Relaxed structures from a DFT study of a regular Si-N bond near the interface of nitrided SiO2 on 4H-SiC(11-20)

They can include metastable forms and reference structures, such as a clean host or a free molecule. Learned potentials proposed many of the starting structures, and made any amorphous part.

A reaction's end (C68H6N12O60Si107), relaxed in r2SCAN:
253
Lattice="10.6618 0 0 0 10.0772 0 0.2082 1.0451 27.3764" pbc="T T T"
Si 2.63 0.17 0.596
C 2.719 2.13 0.557
Si 0.943 2.88 0.631
Si 8.012 0.401 0.722
Si 9.946 5.386 0.679
Si 6.192 7.816 0.709
C 6.298 9.69 0.698
Si 6.263 2.853 0.778
N 0.871 4.643 0.848
Si 4.582 5.285 0.772
Si 0.93 7.841 0.768
N 1 9.604 0.847
N 7.848 2.151 0.905
N 6.207 4.605 0.893
N 4.618 7.037 0.903
N 10.005 7.136 0.896
C 0.036 2.127 2.128
C 8.929 4.667 2.121
C 7.199 7.17 2.149
C 3.613 9.658 2.125
Si 0.07 0.238 2.167
Si 5.37 0.263 2.196
C 5.342 2.146 2.241
Si 3.577 2.744 2.198
Si 8.907 2.776 2.172
C 3.577 4.641 2.215
Si 1.814 5.272 2.199
Si 7.159 5.283 2.193
C 1.869 7.152 2.217
Si 3.64 7.752 2.205
Si 8.974 7.798 2.177
C 8.957 9.7 2.153
Si 2.714 0.217 3.708
Si 8.064 0.246 3.731
C 2.688 2.116 3.723
C 8.058 2.149 3.746
Si 0.913 2.75 3.718
C 0.929 4.643 3.744
Si 9.816 5.281 3.723
C 9.824 7.182 3.746
Si 6.292 7.797 3.73
C 0.933 9.685 3.737
C 6.281 9.689 3.725
Si 6.265 2.765 3.759
C 6.279 4.659 3.755
Si 4.489 5.272 3.758
C 4.511 7.173 3.763
Si 0.952 7.792 3.751
Si 0.055 0.237 5.279
Si 5.388 0.237 5.269
C 0.044 2.131 5.272
C 5.376 2.132 5.285
Si 3.594 2.748 5.272
Si 8.933 2.759 5.285
C 3.598 4.638 5.286
C 8.933 4.648 5.27
Si 1.82 5.27 5.281
Si 7.158 5.281 5.286
C 1.835 7.168 5.285
C 7.169 7.175 5.273
Si 3.614 7.794 5.287
Si 8.944 7.798 5.282
C 3.608 9.683 5.261
C 8.939 9.686 5.274
C 2.711 2.13 6.817
C 8.042 2.134 6.825
Si 0.934 2.753 6.814
Si 6.264 2.758 6.82
C 0.936 4.642 6.819
C 6.268 4.646 6.823
Si 4.49 5.273 6.822
Si 9.824 5.277 6.813
C 4.498 7.17 6.826
C 9.83 7.171 6.818
Si 0.945 7.793 6.818
Si 6.274 7.796 6.81
C 0.941 9.682 6.824
C 6.272 9.684 6.809
Si 2.717 10.313 6.812
Si 8.049 10.316 6.815
C 7.165 7.17 8.344
Si 5.382 10.316 8.346
C 5.375 2.133 8.352
C 10.708 2.128 8.355
Si 3.599 2.754 8.362
Si 8.931 2.753 8.364
C 3.601 4.643 8.358
C 8.933 4.642 8.354
Si 1.824 5.273 8.355
Si 7.158 5.277 8.356
C 1.834 7.168 8.351
Si 3.609 7.794 8.362
Si 8.941 7.793 8.352
C 3.604 9.684 8.356
C 8.939 9.682 8.355
Si 10.715 10.312 8.368
C 2.707 2.129 9.91
C 8.038 2.13 9.906
Si 0.927 2.747 9.899
Si 6.261 2.757 9.887
C 0.933 4.637 9.89
C 6.268 4.646 9.893
Si 4.493 5.275 9.893
Si 9.818 5.269 9.895
C 4.505 7.173 9.901
C 9.834 7.164 9.884
Si 0.951 7.789 9.888
Si 6.281 7.795 9.881
C 0.943 9.678 9.919
C 6.274 9.683 9.877
Si 2.719 10.31 9.906
Si 8.052 10.312 9.896
C 5.377 2.141 11.419
C 10.699 2.121 11.437
C 8.918 4.633 11.441
C 3.613 4.651 11.43
Si 1.827 5.26 11.421
Si 7.145 5.279 11.433
C 1.844 7.168 11.411
C 7.172 7.176 11.411
Si 3.625 7.793 11.447
Si 8.96 7.792 11.42
C 8.936 9.684 11.439
Si 5.395 10.317 11.41
Si 8.915 2.739 11.458
Si 3.588 2.758 11.453
C 3.607 9.69 11.453
Si 10.714 10.301 11.474
C 6.289 9.685 12.949
C 2.662 2.137 13.037
C 8.014 2.117 13.036
Si 0.885 2.713 13.006
Si 6.246 2.763 12.976
C 0.925 4.616 12.963
C 6.26 4.653 13.011
Si 4.476 5.282 12.992
Si 9.837 5.274 12.954
C 4.547 7.165 13.015
C 9.883 7.162 12.951
Si 0.991 7.779 12.969
Si 6.312 7.791 12.97
Si 2.703 10.33 13.004
Si 8.068 10.29 13.008
C 0.948 9.668 13.078
N 2.007 7.092 14.236
N 10.57 1.997 14.321
N 5.22 2.135 14.255
N 3.488 4.618 14.307
N 7.315 7.131 14.268
N 9.009 9.57 14.348
Si 1.875 5.354 14.398
Si 8.929 7.807 14.428
Si 5.346 10.448 14.37
Si 8.985 2.755 14.533
Si 3.639 2.866 14.468
C 8.986 4.656 14.542
Si 7.232 5.372 14.46
Si 3.583 7.814 14.482
C 3.647 9.68 14.481
Si 10.599 10.322 14.567
H 3.138 10.038 15.387
O 6.356 10.112 15.576
O 0.902 5.104 15.7
O 9.625 7.089 15.734
H 8.406 2.258 15.801
O 6.448 4.931 15.804
Si 9.972 5.481 15.911
O 4.166 7.328 15.921
O 3.144 2.52 15.999
O 0.452 9.9 16.087
H 1.179 7.486 16.729
O 4.146 4.688 17.131
Si 5.729 5.056 17.228
Si 6.413 10.027 17.159
Si 3.334 3.32 17.416
O 9.557 5.055 17.418
H 1.284 7.126 17.365
Si 4.642 7.613 17.438
O 5.156 9.132 17.628
O 7.796 9.354 17.585
Si 0.545 9.991 17.725
O 6.425 1.429 17.759
O 5.838 6.572 17.765
O 0.364 1.466 18.113
O 1.901 3.579 18.088
O 6.403 4.011 18.252
O 1.983 9.522 18.309
O 4.226 2.502 18.506
O 3.443 7.376 18.493
O 10.1 9.152 18.581
Si 5.834 2.57 18.709
Si 0.941 2.663 19.016
Si 9.883 5.028 19
Si 8.543 9.291 19.011
O 0.447 6.044 19.338
Si 2.761 8.558 19.36
O 10.328 3.545 19.466
O 7.898 8.031 19.789
O 8.623 5.501 19.911
O 8.274 10.595 19.946
O 3.967 9.35 20.081
O 6.311 2.33 20.218
O 1.814 2.138 20.268
O 1.788 7.941 20.502
Si 0.671 6.81 20.753
Si 8.438 6.877 20.77
Si 7.221 1.218 20.966
O 9.905 7.417 21.235
Si 4.577 9.806 21.499
O 6.162 10.169 21.485
Si 2.348 1.836 21.749
O 3.755 1.064 21.867
O 1.056 5.743 21.916
O 7.466 6.642 22.03
O 8.079 1.983 22.11
O 1.179 0.965 22.468
O 4.308 8.602 22.544
O 2.62 3.181 22.616
O 9.7 4.135 22.648
O 7.017 4.231 22.933
Si 8.344 3.294 23.034
Si 0.196 5.176 23.172
Si 6.845 5.807 23.287
O 5.306 6.313 23.549
Si 4.943 7.888 23.843
O 10.185 6.385 23.978
O 6.397 8.537 24.056
Si 1.022 10.842 24.065
Si 2.311 3.398 24.191
O 1.212 4.563 24.259
O 10.133 10.72 24.431
O 1.911 9.588 24.522
O 8.596 2.797 24.564
O 7.693 5.996 24.664
O 1.641 2.064 24.812
O 7.558 10.534 25.011
O 3.606 3.737 25.08
Si 9.099 6.671 25.117
O 4.01 8.221 25.136
O 8.889 8.272 25.056
Si 8.897 1.34 25.189
Si 7.432 8.945 25.198
Si 2.85 9.172 25.768
Si 4.042 3.99 26.613
O 9.532 6.124 26.578
O 6.902 8.403 26.619
O 3.392 10.491 26.611
O 9.17 1.32 26.776
O 5.594 3.472 26.825
H 0.406 3.615 26.775
O 4.109 5.619 26.838
O 1.886 8.367 26.791
H 5.966 11.081 27.184

A reaction's end (C68H6N12O60Si107), relaxed in r2SCAN:
253
Lattice="10.6618 0 0 0 10.0772 0 0.2082 1.0451 27.3764" pbc="T T T"
Si 2.639 0.181 0.598
C 2.731 2.141 0.56
Si 0.957 2.891 0.637
Si 8.024 0.408 0.725
Si 9.96 5.395 0.679
Si 6.208 7.822 0.708
C 6.311 9.696 0.696
Si 6.276 2.862 0.776
Si 4.596 5.295 0.773
Si 0.937 7.854 0.774
N 7.862 2.159 0.905
N 6.221 4.614 0.892
N 0.886 4.654 0.855
N 4.632 7.047 0.903
N 10.014 7.145 0.899
N 1.01 9.616 0.853
C 0.05 2.138 2.134
C 8.944 4.677 2.121
C 3.626 9.669 2.124
Si 0.083 0.249 2.173
Si 5.384 0.272 2.194
C 5.357 2.155 2.24
Si 3.592 2.754 2.199
Si 8.921 2.786 2.174
C 3.592 4.651 2.217
Si 1.829 5.283 2.205
Si 7.174 5.293 2.193
C 1.882 7.164 2.219
C 7.213 7.18 2.151
Si 3.654 7.762 2.204
Si 8.986 7.808 2.182
C 8.97 9.71 2.156
Si 2.729 0.228 3.708
Si 8.079 0.258 3.733
C 2.704 2.127 3.724
C 8.075 2.161 3.749
Si 0.929 2.762 3.725
Si 9.832 5.293 3.726
C 9.84 7.193 3.75
Si 6.307 7.808 3.728
C 0.948 9.697 3.742
C 6.295 9.7 3.723
Si 6.281 2.776 3.758
C 0.946 4.655 3.753
C 6.295 4.67 3.754
Si 4.504 5.284 3.758
C 4.526 7.185 3.762
Si 0.967 7.803 3.757
Si 0.071 0.249 5.285
Si 5.404 0.248 5.266
C 0.062 2.144 5.28
C 5.392 2.143 5.283
Si 3.611 2.76 5.272
Si 8.951 2.772 5.289
C 3.615 4.65 5.287
C 8.952 4.661 5.275
Si 1.838 5.283 5.293
Si 7.176 5.293 5.284
C 1.851 7.18 5.292
C 7.186 7.187 5.269
Si 3.629 7.806 5.287
Si 8.96 7.81 5.286
C 3.624 9.695 5.261
C 8.956 9.699 5.275
C 2.729 2.141 6.817
C 8.062 2.148 6.828
Si 0.953 2.767 6.825
Si 6.284 2.77 6.816
C 0.956 4.656 6.84
C 6.288 4.659 6.818
Si 4.509 5.285 6.819
Si 9.845 5.29 6.822
C 4.514 7.182 6.824
C 9.847 7.184 6.824
Si 0.961 7.806 6.829
Si 6.291 7.809 6.804
C 0.958 9.696 6.829
C 6.289 9.696 6.804
Si 2.733 10.325 6.811
Si 8.067 10.33 6.815
C 5.395 2.144 8.346
Si 7.182 5.29 8.348
C 7.183 7.183 8.333
Si 5.399 10.328 8.338
C 0.069 2.146 8.371
Si 3.619 2.765 8.358
Si 8.954 2.77 8.369
C 3.621 4.653 8.354
C 8.96 4.659 8.365
Si 1.847 5.288 8.385
C 1.848 7.183 8.366
Si 3.624 7.807 8.359
Si 8.959 7.807 8.358
C 3.622 9.696 8.352
C 8.957 9.697 8.354
Si 0.071 10.328 8.375
C 2.726 2.138 9.903
C 8.065 2.148 9.911
Si 0.952 2.77 9.921
Si 6.285 2.77 9.878
C 0.967 4.658 9.943
C 6.294 4.657 9.879
Si 4.51 5.285 9.88
Si 9.858 5.285 9.91
C 4.515 7.183 9.896
C 9.851 7.181 9.897
Si 0.963 7.803 9.908
Si 6.296 7.807 9.863
C 0.958 9.696 9.927
C 6.29 9.695 9.864
Si 2.732 10.322 9.9
Si 8.071 10.329 9.892
C 5.392 2.147 11.402
Si 3.603 2.76 11.441
C 3.617 4.649 11.412
Si 7.213 5.29 11.395
C 1.84 7.188 11.449
C 7.192 7.184 11.379
Si 3.622 7.801 11.438
Si 8.974 7.81 11.432
C 3.616 9.697 11.446
C 8.961 9.703 11.428
Si 5.403 10.325 11.391
C 10.739 2.159 11.472
Si 8.955 2.764 11.462
C 8.982 4.656 11.456
Si 1.84 5.283 11.521
Si 10.735 10.335 11.482
Si 6.284 2.753 12.944
C 6.325 4.653 12.916
Si 4.576 5.271 12.869
Si 6.297 7.795 12.912
C 6.312 9.675 12.905
C 2.691 2.141 13.034
C 8.044 2.131 13.017
Si 9.849 5.3 13.023
C 4.537 7.154 12.981
C 9.869 7.192 13.007
Si 0.977 7.821 13.004
Si 2.714 10.332 13.001
Si 8.079 10.312 12.977
Si 0.913 2.754 13.077
C 0.946 9.705 13.084
C 0.969 4.662 13.15
N 5.314 2.047 14.231
N 3.869 4.474 14.213
N 7.253 7.145 14.214
N 1.956 7.193 14.313
N 8.984 9.615 14.334
Si 5.398 10.383 14.346
N 10.564 2.025 14.362
Si 3.753 2.768 14.422
Si 7.179 5.387 14.391
Si 8.836 7.865 14.438
Si 8.962 2.777 14.544
C 8.886 4.682 14.548
Si 3.581 7.803 14.465
C 3.678 9.666 14.463
Si 10.581 10.343 14.571
Si 1.666 5.529 14.786
H 4.222 4.868 15.079
H 3.187 10.016 15.382
O 6.371 9.995 15.566
H 8.368 2.261 15.797
O 6.408 4.952 15.758
H 2.625 5.266 15.826
O 0.484 5.376 15.905
O 9.303 7.204 15.854
O 4.243 7.266 15.858
O 3.218 2.509 15.96
Si 9.583 5.594 16.019
O 0.411 9.873 16.081
O 4.215 4.638 17.128
Si 5.795 5.023 17.236
Si 6.388 9.96 17.151
Si 3.351 3.292 17.39
Si 4.646 7.547 17.4
O 9.11 5.124 17.498
O 5.12 9.075 17.613
O 7.763 9.305 17.617
O 6.379 1.373 17.722
Si 0.52 9.944 17.714
O 5.858 6.536 17.781
O 1.898 3.556 18.017
O 0.397 1.419 18.114
O 6.454 3.943 18.225
O 1.949 9.399 18.25
O 3.4 7.275 18.392
O 4.217 2.487 18.509
O 10.075 9.125 18.587
Si 5.831 2.521 18.689
Si 0.912 2.679 18.962
Si 9.697 5.012 19.002
Si 8.52 9.241 19.032
O 10.251 3.53 19.323
O 0.272 6.044 19.257
Si 2.729 8.435 19.298
O 7.876 7.972 19.801
O 3.939 9.198 20.047
O 8.26 10.543 19.973
O 8.542 5.424 20.071
O 6.303 2.283 20.196
O 1.751 2.234 20.269
O 1.757 7.821 20.437
Si 0.591 6.746 20.69
Si 8.396 6.857 20.838
Si 7.182 1.164 20.968
O 9.876 7.404 21.251
Si 4.527 9.734 21.447
O 6.111 10.109 21.442
O 3.703 1.009 21.729
Si 2.33 1.843 21.712
O 0.972 5.644 21.823
O 7.999 1.935 22.138
O 7.434 6.676 22.111
O 1.166 0.984 22.455
O 2.69 3.144 22.615
O 9.675 4.043 22.635
O 4.27 8.582 22.552
O 6.993 4.228 22.94
Si 8.295 3.256 23.04
Si 10.82 5.111 23.125
Si 6.813 5.794 23.335
O 5.274 6.3 23.588
O 10.134 6.309 23.939
Si 4.919 7.883 23.854
O 6.373 8.532 24.066
Si 1.019 10.856 24.054
Si 2.332 3.393 24.174
O 1.222 4.549 24.194
O 10.131 10.732 24.424
O 1.908 9.601 24.513
O 8.549 2.782 24.576
O 7.661 5.963 24.715
O 1.646 2.071 24.804
O 8.884 8.237 25.014
O 7.565 10.509 25.015
O 3.607 3.752 25.083
Si 9.089 6.636 25.108
O 3.994 8.227 25.147
Si 8.89 1.331 25.192
Si 7.434 8.921 25.192
Si 2.84 9.188 25.767
Si 4.051 4.001 26.614
O 9.559 6.128 26.572
O 6.93 8.392 26.627
O 3.39 10.505 26.608
O 9.178 1.318 26.777
O 5.604 3.482 26.824
H 0.421 3.628 26.778
O 4.12 5.629 26.84
O 1.879 8.383 26.79
H 5.982 11.087 27.181

A reaction's end (C68H6N12O60Si107), relaxed in HSE06:
253
Lattice="10.6618 0 0 0 10.0772 0 0.2082 1.0451 27.3764" pbc="T T T"
Si 2.629 0.166 0.615
C 2.719 2.126 0.578
Si 8.01 0.401 0.739
Si 0.945 2.877 0.654
Si 9.949 5.384 0.694
Si 6.195 7.812 0.728
C 6.299 9.686 0.717
Si 6.258 2.848 0.801
Si 4.587 5.279 0.796
Si 0.935 7.838 0.785
N 7.842 2.147 0.928
N 0.87 4.638 0.868
N 6.207 4.598 0.915
N 4.626 7.029 0.925
N 10.013 7.131 0.916
N 1.003 9.6 0.868
C 0.035 2.122 2.143
C 8.93 4.662 2.133
C 3.615 9.652 2.138
Si 0.071 0.233 2.183
Si 5.372 0.258 2.212
Si 3.576 2.738 2.213
Si 8.905 2.771 2.188
C 3.577 4.635 2.232
Si 1.814 5.267 2.214
Si 7.16 5.278 2.21
C 1.875 7.147 2.23
C 7.205 7.165 2.163
Si 3.645 7.745 2.22
Si 8.979 7.793 2.192
C 8.959 9.695 2.164
C 5.339 2.139 2.259
Si 2.715 0.211 3.717
Si 8.065 0.242 3.739
C 2.686 2.11 3.734
Si 0.912 2.745 3.729
Si 9.818 5.277 3.731
Si 6.296 7.791 3.739
C 0.935 9.68 3.748
C 6.283 9.684 3.736
C 8.057 2.144 3.758
Si 6.266 2.76 3.77
C 0.929 4.638 3.755
C 6.28 4.654 3.767
Si 4.491 5.267 3.769
C 4.516 7.168 3.774
C 9.829 7.177 3.756
Si 0.955 7.787 3.76
Si 0.055 0.232 5.286
Si 5.389 0.232 5.275
C 0.043 2.125 5.278
C 5.375 2.126 5.292
Si 3.594 2.743 5.278
Si 8.933 2.754 5.293
C 3.599 4.633 5.293
C 8.934 4.644 5.275
Si 1.823 5.266 5.287
Si 7.161 5.276 5.294
C 1.84 7.162 5.29
C 7.174 7.17 5.278
Si 3.617 7.789 5.294
Si 8.947 7.793 5.288
C 3.61 9.678 5.267
C 8.941 9.681 5.279
C 2.71 2.124 6.82
C 8.041 2.129 6.827
Si 0.935 2.748 6.816
Si 6.265 2.753 6.823
C 0.937 4.637 6.821
C 6.269 4.642 6.825
Si 4.493 5.268 6.824
Si 9.827 5.272 6.815
C 4.502 7.164 6.828
C 9.834 7.166 6.819
Si 0.948 7.788 6.82
Si 6.277 7.791 6.812
C 0.943 9.677 6.826
C 6.273 9.679 6.812
Si 2.717 10.308 6.813
Si 8.05 10.312 6.817
C 1.838 7.163 8.348
C 7.169 7.165 8.341
Si 8.944 7.788 8.349
Si 5.383 10.311 8.345
C 5.374 2.128 8.35
C 10.707 2.123 8.353
Si 3.599 2.749 8.36
Si 8.932 2.748 8.362
C 3.602 4.638 8.356
C 8.934 4.637 8.351
Si 1.827 5.269 8.352
Si 7.161 5.273 8.354
Si 3.612 7.79 8.36
C 3.606 9.679 8.354
C 8.941 9.677 8.353
Si 10.716 10.307 8.367
C 2.706 2.124 9.904
C 8.037 2.125 9.9
Si 0.927 2.743 9.893
Si 6.261 2.753 9.881
C 0.934 4.632 9.883
C 6.269 4.641 9.887
Si 4.495 5.271 9.886
Si 9.82 5.264 9.889
C 4.509 7.168 9.895
C 9.838 7.159 9.877
Si 0.953 7.784 9.88
Si 6.284 7.791 9.873
C 0.944 9.674 9.915
C 6.276 9.679 9.871
Si 2.72 10.306 9.9
Si 8.052 10.309 9.89
C 5.376 2.137 11.409
C 10.698 2.116 11.425
Si 8.915 2.734 11.448
Si 3.588 2.754 11.445
C 3.615 4.646 11.419
C 8.918 4.629 11.431
Si 1.829 5.257 11.41
Si 7.147 5.275 11.423
C 1.849 7.163 11.398
C 7.176 7.171 11.398
Si 3.629 7.788 11.437
Si 8.963 7.788 11.408
C 3.61 9.685 11.443
C 8.939 9.679 11.429
Si 5.396 10.313 11.401
Si 10.715 10.296 11.466
C 0.924 4.611 12.946
Si 9.839 5.271 12.938
C 9.89 7.158 12.932
C 6.294 9.681 12.937
C 2.66 2.133 13.024
C 8.013 2.114 13.022
Si 0.884 2.708 12.989
Si 6.245 2.759 12.961
C 6.261 4.65 12.998
Si 4.476 5.278 12.977
C 4.552 7.161 13.002
Si 0.996 7.776 12.951
Si 6.317 7.787 12.953
Si 2.705 10.327 12.988
Si 8.072 10.287 12.995
C 0.95 9.665 13.067
N 5.216 2.131 14.233
N 2.014 7.087 14.212
N 7.324 7.128 14.243
N 10.567 1.992 14.299
N 3.485 4.614 14.286
N 9.014 9.565 14.329
Si 1.876 5.352 14.374
Si 7.238 5.373 14.441
Si 8.933 7.803 14.403
Si 5.346 10.448 14.353
Si 8.987 2.754 14.512
Si 3.639 2.865 14.451
C 8.99 4.654 14.525
Si 3.585 7.812 14.463
C 3.649 9.678 14.462
Si 10.599 10.322 14.555
H 3.14 10.035 15.366
O 6.347 10.121 15.569
O 0.903 5.109 15.675
O 9.628 7.089 15.707
H 8.414 2.26 15.781
O 6.455 4.947 15.789
Si 9.976 5.485 15.889
O 4.158 7.335 15.906
O 3.151 2.526 15.984
O 0.447 9.918 16.082
H 1.143 7.49 16.714
O 4.151 4.69 17.106
Si 5.729 5.064 17.207
Si 6.396 10.031 17.151
H 1.293 7.121 17.338
Si 3.339 3.327 17.398
O 9.568 5.076 17.4
Si 4.63 7.617 17.422
O 5.139 9.136 17.609
O 7.77 9.355 17.594
O 5.825 6.577 17.749
Si 0.542 10.001 17.72
O 6.415 1.43 17.752
O 0.389 1.473 18.116
O 1.912 3.583 18.079
O 6.404 4.017 18.226
O 1.966 9.508 18.314
O 4.229 2.515 18.489
O 3.434 7.378 18.478
O 10.08 9.182 18.565
Si 5.835 2.582 18.693
Si 0.947 2.68 19.012
Si 9.884 5.041 18.983
Si 8.53 9.309 19.01
O 0.45 6.043 19.34
O 10.324 3.556 19.435
Si 2.754 8.548 19.358
O 7.905 8.047 19.797
O 8.625 5.519 19.889
O 8.263 10.61 19.945
O 3.961 9.334 20.08
O 6.312 2.351 20.201
O 1.801 2.181 20.286
O 1.791 7.926 20.503
Si 0.671 6.802 20.756
Si 8.442 6.882 20.763
Si 7.21 1.239 20.958
O 9.907 7.411 21.235
Si 4.569 9.813 21.489
O 6.148 10.194 21.47
O 3.739 1.065 21.843
Si 2.344 1.853 21.756
O 1.046 5.739 21.923
O 7.47 6.64 22.02
O 8.061 2.004 22.105
O 1.178 0.984 22.48
O 4.317 8.622 22.549
O 2.645 3.182 22.635
O 9.689 4.144 22.669
O 7.01 4.245 22.944
Si 8.33 3.303 23.041
Si 0.191 5.18 23.183
Si 6.847 5.823 23.286
O 5.312 6.333 23.547
Si 4.942 7.905 23.847
O 10.196 6.388 23.999
O 6.395 8.545 24.076
Si 1.019 10.858 24.075
Si 2.319 3.404 24.203
O 1.215 4.561 24.257
O 10.131 10.741 24.444
O 1.897 9.601 24.539
O 8.574 2.793 24.565
O 7.7 6.01 24.659
O 1.645 2.073 24.82
O 7.559 10.532 25.029
O 3.602 3.746 25.106
Si 9.103 6.677 25.129
O 3.998 8.237 25.132
O 8.888 8.275 25.072
Si 8.888 1.347 25.199
Si 7.432 8.945 25.216
Si 2.841 9.181 25.777
Si 4.041 3.99 26.637
O 9.533 6.133 26.591
O 6.904 8.408 26.637
O 3.384 10.493 26.627
O 9.158 1.335 26.786
O 5.59 3.47 26.849
H 0.414 3.615 26.794
O 1.885 8.374 26.804
O 4.112 5.615 26.865
H 5.967 11.076 27.203
